Relaxed structures: P63/mmc MoSe2(0001) on P4/nmm LaOF(001)

5 cells of MoSe2(0001) on 3 of LaOF(001), with [1-100] along [110]; the film is strained by +4.0% and +0.1% in the plane and −0.7% along its normal. The learned potential PET-MAD placed the film on the substrate, for up to three pairs of terminations. DFT then relaxed up to 6 Å on each side of the interface, with the rest of the substrate held and the rest of the film rigid, and the same atoms of each slab alone.

The interface (24 F, 24 La, 20 Mo, 24 O and 40 Se atoms), relaxed in r2SCAN+rVV10:
132
Lattice="4.0587 4.0587 0 -8.1174 4.0587 0 0 0 61.44" pbc="T T F"
F -8.092 4.056 6.852
F -4.033 4.056 6.852
F 0.025 4.056 6.852
La -0.001 2.022 8.208
La -4.06 6.081 8.208
La -0.001 6.081 8.208
O -2.03 2.029 9.362
O 2.029 2.029 9.362
O -2.03 6.087 9.362
O -0.001 0.001 9.603
O -4.059 4.059 9.603
O -0.001 4.059 9.603
La -6.094 4.058 10.742
La -2.035 4.058 10.742
La 2.024 4.058 10.742
F 0 0 12.403
F -2.029 2.029 12.403
F 2.029 2.029 12.403
F -4.059 4.059 12.403
F 0 4.059 12.403
F -2.029 6.088 12.403
La -4.059 2.029 14.047
La 0 2.029 14.047
La -4.059 6.088 14.047
O 0 0 15.301
O -2.029 2.029 15.301
O 2.029 2.029 15.301
O -4.059 4.059 15.301
O 0 4.059 15.301
O -2.029 6.088 15.301
La -6.088 4.059 16.556
La -2.029 4.059 16.556
La 2.029 4.059 16.556
F 0 0 18.2
F -2.029 2.029 18.2
F 2.029 2.029 18.2
F -4.059 4.059 18.2
F 0 4.059 18.2
F -2.029 6.088 18.2
La -4.059 2.029 19.844
La 0 2.029 19.844
La -4.059 6.088 19.844
O 0 0 21.098
O -2.029 2.029 21.098
O 2.029 2.029 21.098
O -4.059 4.059 21.098
O 0 4.059 21.098
O -2.029 6.088 21.098
La -6.088 4.059 22.353
La -2.029 4.059 22.353
La 2.029 4.059 22.353
F 0 0 23.997
F -2.029 2.029 23.997
F 2.029 2.029 23.997
F -4.059 4.059 23.997
F 0 4.059 23.997
F -2.029 6.088 23.997
La -0.017 2.027 25.64
La -4.073 6.078 25.641
La -0.015 6.08 25.639
O -2.03 2.022 26.809
O -6.086 6.074 26.813
O -2.026 6.083 26.817
O -4.096 4.043 26.98
O -0.029 4.055 26.995
O 4.024 4.053 26.972
La -6.192 4.052 28.149
La -2.131 4.049 28.155
La 1.946 4.044 28.153
F -2.91 2.034 29.341
F 1.001 2.006 29.296
F -3.165 6.054 29.261
Se -0.649 1.62 31.85
Se -3.068 4.052 31.85
Se -6.307 3.267 31.855
Se 0.167 4.849 31.85
Se -5.497 6.508 31.855
Mo -2.527 2.165 33.479
Mo 0.722 2.977 33.483
Mo -4.947 4.62 33.486
Mo -1.709 5.42 33.478
Mo -4.142 7.864 33.488
Se -0.644 1.622 35.119
Se -6.312 3.25 35.113
Se -3.068 4.056 35.113
Se 0.169 4.863 35.113
Se -5.506 6.498 35.119
Se -2.503 2.195 38.325
Se 0.744 3.007 38.325
Se -4.938 4.63 38.325
Se -1.691 5.442 38.325
Se -4.126 7.877 38.325
Mo -0.617 1.645 39.964
Mo -6.299 3.268 39.964
Mo -3.052 4.08 39.964
Mo 0.195 4.892 39.964
Mo -5.488 6.515 39.964
Se -2.504 2.195 41.604
Se 0.743 3.006 41.604
Se -4.939 4.63 41.604
Se -1.692 5.442 41.604
Se -4.127 7.877 41.604
Se -0.618 1.642 44.844
Se -6.3 3.266 44.844
Se -3.053 4.077 44.844
Se 0.194 4.889 44.844
Se -5.488 6.513 44.844
Mo -2.503 2.193 46.481
Mo 0.744 3.005 46.481
Mo -4.938 4.628 46.481
Mo -1.691 5.44 46.481
Mo -4.126 7.875 46.481
Se -0.616 1.642 48.118
Se -6.298 3.265 48.118
Se -3.051 4.077 48.118
Se 0.195 4.889 48.118
Se -5.487 6.512 48.118
Se -2.497 2.209 51.369
Se 0.75 3.021 51.369
Se -4.932 4.644 51.369
Se -1.685 5.456 51.369
Se -4.12 7.891 51.369
Mo -0.611 1.659 52.997
Mo -6.293 3.283 52.997
Mo -3.047 4.095 52.997
Mo 0.2 4.906 52.997
Mo -5.482 6.53 52.997
Se -2.495 2.21 54.631
Se 0.752 3.022 54.631
Se -4.93 4.645 54.631
Se -1.683 5.457 54.631
Se -4.118 7.892 54.631

The strained slab of P63/mmc MoSe2(0001) alone (20 Mo and 40 Se atoms), relaxed in r2SCAN+rVV10:
60
Lattice="4.0587 4.0587 0 -8.1174 4.0587 0 0 0 35.84" pbc="T T F"
Se -0.691 1.586 6.519
Se -6.373 3.209 6.519
Se -3.126 4.021 6.519
Se 0.121 4.833 6.519
Se -5.561 6.456 6.519
Mo -2.575 2.137 8.15
Mo 0.672 2.949 8.15
Mo -5.01 4.572 8.15
Mo -1.763 5.384 8.15
Mo -4.199 7.819 8.15
Se -0.691 1.586 9.784
Se -6.373 3.209 9.784
Se -3.126 4.021 9.784
Se 0.121 4.833 9.784
Se -5.561 6.456 9.784
Se -2.564 2.152 13.023
Se 0.683 2.964 13.023
Se -5 4.587 13.023
Se -1.753 5.399 13.023
Se -4.188 7.834 13.023
Mo -0.679 1.602 14.662
Mo -6.361 3.225 14.662
Mo -3.114 4.037 14.662
Mo 0.133 4.849 14.662
Mo -5.549 6.472 14.662
Se -2.565 2.152 16.302
Se 0.682 2.963 16.302
Se -5 4.587 16.302
Se -1.753 5.399 16.302
Se -4.189 7.834 16.302
Se -0.679 1.599 19.542
Se -6.361 3.223 19.542
Se -3.114 4.034 19.542
Se 0.133 4.846 19.542
Se -5.549 6.47 19.542
Mo -2.564 2.15 21.179
Mo 0.683 2.961 21.179
Mo -5 4.585 21.179
Mo -1.753 5.397 21.179
Mo -4.188 7.832 21.179
Se -0.678 1.599 22.817
Se -6.36 3.222 22.817
Se -3.113 4.034 22.817
Se 0.134 4.846 22.817
Se -5.548 6.469 22.817
Se -2.558 2.166 26.067
Se 0.688 2.978 26.067
Se -4.994 4.601 26.067
Se -1.747 5.413 26.067
Se -4.182 7.848 26.067
Mo -0.673 1.616 27.695
Mo -6.355 3.24 27.695
Mo -3.108 4.051 27.695
Mo 0.139 4.863 27.695
Mo -5.543 6.487 27.695
Se -2.556 2.167 29.329
Se 0.691 2.979 29.329
Se -4.991 4.602 29.329
Se -1.744 5.414 29.329
Se -4.18 7.849 29.329
